Relaxed point defects in FeMnCr10N12 (P4mm)

Each is one defect in a periodic cell, named by the atoms that it adds and removes. Nearby atoms may have rearranged, and its site needn't be the most stable one. Unless it was free, the lattice is the bulk crystal's, which may come from another functional.

One N vacancy (Cr80Fe8Mn8N95, net moment 2.1 μB), relaxed in r2SCAN:
191
Lattice="0 0 24.9582 5.8749 -5.8749 -24.9582 14.6732 -2.9516 -24.9582" pbc="T T T"
Cr 16.145 -7.354 -39.472
N 16.145 -7.354 -37.407
Cr 16.145 -7.354 -35.333
N 16.145 -7.355 -33.265
Cr 14.677 -5.886 -33.261
Cr 16.145 -7.355 -31.191
Cr 19.078 -7.359 -31.192
Cr 13.213 -7.35 -31.192
N 14.677 -5.886 -31.202
Cr 16.14 -4.421 -31.192
N 16.144 -7.356 -29.114
N 19.08 -7.36 -29.113
Cr 11.743 -5.882 -29.123
Cr 14.677 -5.886 -29.119
N 16.14 -4.42 -29.113
N 8.801 -5.871 -27.091
N 11.74 -5.885 -27.084
N 14.677 -5.886 -27.068
Cr 16.148 -7.351 -27.029
Cr 13.202 -7.348 -27.026
Cr 13.205 -4.42 -27.029
Fe 8.855 -5.925 -24.975
Fe 11.747 -5.878 -24.952
Fe 14.677 -5.886 -24.962
Fe 17.606 -5.893 -24.952
N 16.203 -7.297 -24.947
N 13.15 -4.474 -24.947
Mn 16.148 -7.351 -22.85
Mn 13.205 -4.42 -22.85
N 5.889 -5.861 -22.821
N 11.738 -5.886 -22.79
N 14.677 -5.886 -22.811
N 8.779 -5.849 -22.788
Mn 10.27 -4.424 -22.833
N 16.143 -7.356 -20.755
N 13.21 -4.415 -20.755
Cr 5.878 -5.871 -20.733
Cr 8.81 -5.879 -20.724
Cr 11.742 -5.883 -20.73
Cr 14.677 -5.886 -20.744
N 7.34 -4.41 -20.702
N 10.272 -4.411 -20.744
Cr 11.739 -2.948 -20.744
Cr 16.146 -7.354 -18.655
N 8.809 -5.879 -18.651
N 11.744 -5.881 -18.658
N 14.677 -5.886 -18.664
N 17.61 -5.89 -18.658
Cr 13.208 -4.417 -18.655
N 14.672 -2.953 -18.66
N 8.807 -2.943 -18.66
N 11.739 -2.948 -18.664
Cr 4.407 -4.407 -18.648
Cr 7.34 -4.41 -18.642
Cr 10.273 -4.413 -18.648
N 16.145 -7.354 -16.588
Cr 8.808 -5.878 -16.582
Cr 11.744 -5.881 -16.585
Cr 14.677 -5.886 -16.586
Cr 17.61 -5.89 -16.585
N 4.406 -4.407 -16.585
N 7.34 -4.41 -16.572
N 10.274 -4.413 -16.585
N 13.208 -4.417 -16.588
Cr 14.672 -2.953 -16.584
Cr 8.807 -2.943 -16.584
Cr 11.739 -2.948 -16.586
N 8.809 -5.879 -14.514
N 11.743 -5.882 -14.517
N 14.677 -5.886 -14.519
Cr 4.406 -4.406 -14.513
Cr 7.34 -4.41 -14.513
Cr 10.274 -4.414 -14.513
Cr 13.208 -4.417 -14.514
N 5.871 -2.941 -14.514
N 8.806 -2.944 -14.516
N 11.739 -2.948 -14.519
Cr 8.809 -5.878 -12.443
Cr 11.743 -5.882 -12.443
Cr 14.677 -5.886 -12.443
N 4.406 -4.406 -12.447
N 7.34 -4.41 -12.442
N 10.274 -4.413 -12.447
N 13.208 -4.417 -12.448
Cr 2.938 -2.937 -12.443
Cr 5.871 -2.941 -12.443
Cr 8.805 -2.944 -12.443
Cr 11.739 -2.948 -12.443
N 7.337 -1.476 -12.447
N 8.809 -5.878 -10.379
N 11.743 -5.882 -10.38
N 14.677 -5.886 -10.379
Cr 4.406 -4.406 -10.375
Cr 7.34 -4.41 -10.376
Cr 10.274 -4.413 -10.375
Cr 13.208 -4.417 -10.375
N 2.937 -2.938 -10.38
N 5.871 -2.941 -10.379
N 8.805 -2.945 -10.376
N 11.739 -2.948 -10.379
Cr 7.336 -1.476 -10.375
Cr 8.809 -5.878 -8.305
Cr 11.743 -5.882 -8.304
N 4.406 -4.407 -8.307
N 7.34 -4.41 -8.301
N 10.274 -4.413 -8.307
N 13.208 -4.416 -8.307
Cr 2.937 -2.938 -8.304
Cr 5.871 -2.941 -8.305
Cr 8.805 -2.944 -8.304
Cr 11.739 -2.948 -8.303
N 4.403 -1.472 -8.309
N 7.337 -1.476 -8.307
N 8.809 -5.878 -6.252
N 5.872 -2.941 -6.252
N 5.876 -5.874 -6.238
N 11.743 -5.882 -6.247
Cr 7.34 -4.41 -6.239
Cr 10.275 -4.412 -6.234
Cr 13.208 -4.416 -6.233
N 2.937 -2.938 -6.247
N 8.805 -2.945 -6.238
N 11.739 -2.948 -6.244
Cr 4.403 -1.472 -6.239
Cr 8.812 -5.882 -4.175
N 10.274 -4.411 -4.155
N 13.21 -4.415 -4.156
Cr 14.672 -2.953 -4.16
Cr 2.937 -2.938 -4.165
Cr 5.868 -2.938 -4.175
Cr 8.807 -2.943 -4.16
Cr 11.739 -2.948 -4.16
N 4.403 -1.472 -4.165
N 7.339 -1.476 -4.155
N 7.34 -4.41 -4.145
N 5.884 -5.866 -2.089
Cr 4.403 -4.397 -2.068
Cr 7.34 -4.41 -2.119
Cr 10.277 -4.423 -2.068
N 8.796 -2.954 -2.089
N 2.94 -2.935 -2.126
N 5.879 -2.949 -2.132
N 11.739 -2.948 -2.11
Cr 1.478 -1.472 -2.068
Cr 4.403 -1.472 -2.093
Fe 5.94 -5.81 0.006
N 4.544 -4.426 0.012
N 10.136 -4.394 0.012
Fe 8.74 -3.01 0.006
Fe 5.825 -2.895 -0.016
Fe 11.739 -2.948 -0.003
N 7.356 -1.614 0.012
N 4.403 -1.472 -0.006
N 1.449 -1.331 0.012
Mn 4.41 -4.395 2.125
N 8.791 -2.958 2.138
N 11.739 -2.948 2.147
Mn 1.48 -1.465 2.125
Mn 4.403 -1.472 2.146
Mn 7.326 -1.48 2.125
Mn 7.34 -4.41 2.166
N 5.901 -2.97 2.17
N 2.942 -2.933 2.168
N 4.408 -4.408 4.215
Cr 2.938 -2.937 4.229
Cr 5.871 -2.94 4.234
Cr 8.802 -2.948 4.225
N 1.467 -1.467 4.215
N 4.403 -1.472 4.236
N 7.339 -1.477 4.215
N 5.871 -2.941 6.307
Cr 1.468 -1.468 6.31
Cr 4.403 -1.472 6.314
Cr 7.337 -1.476 6.31
Cr 5.872 -2.942 8.376
N 1.468 -1.469 8.374
N 4.403 -1.472 8.381
N 7.337 -1.476 8.374
N 2.937 -2.938 10.441
Cr 1.469 -1.469 10.445
Cr 4.403 -1.472 10.445
Cr 7.336 -1.476 10.445
N 0 0 10.442
N 1.468 -1.469 12.511
N 4.403 -1.472 12.512
Cr 0 0 12.515
Cr 1.469 -1.469 14.584
Cr 4.403 -1.472 14.583
N 0 0 14.582
N 1.468 -1.469 16.651
Cr 0 0 16.654
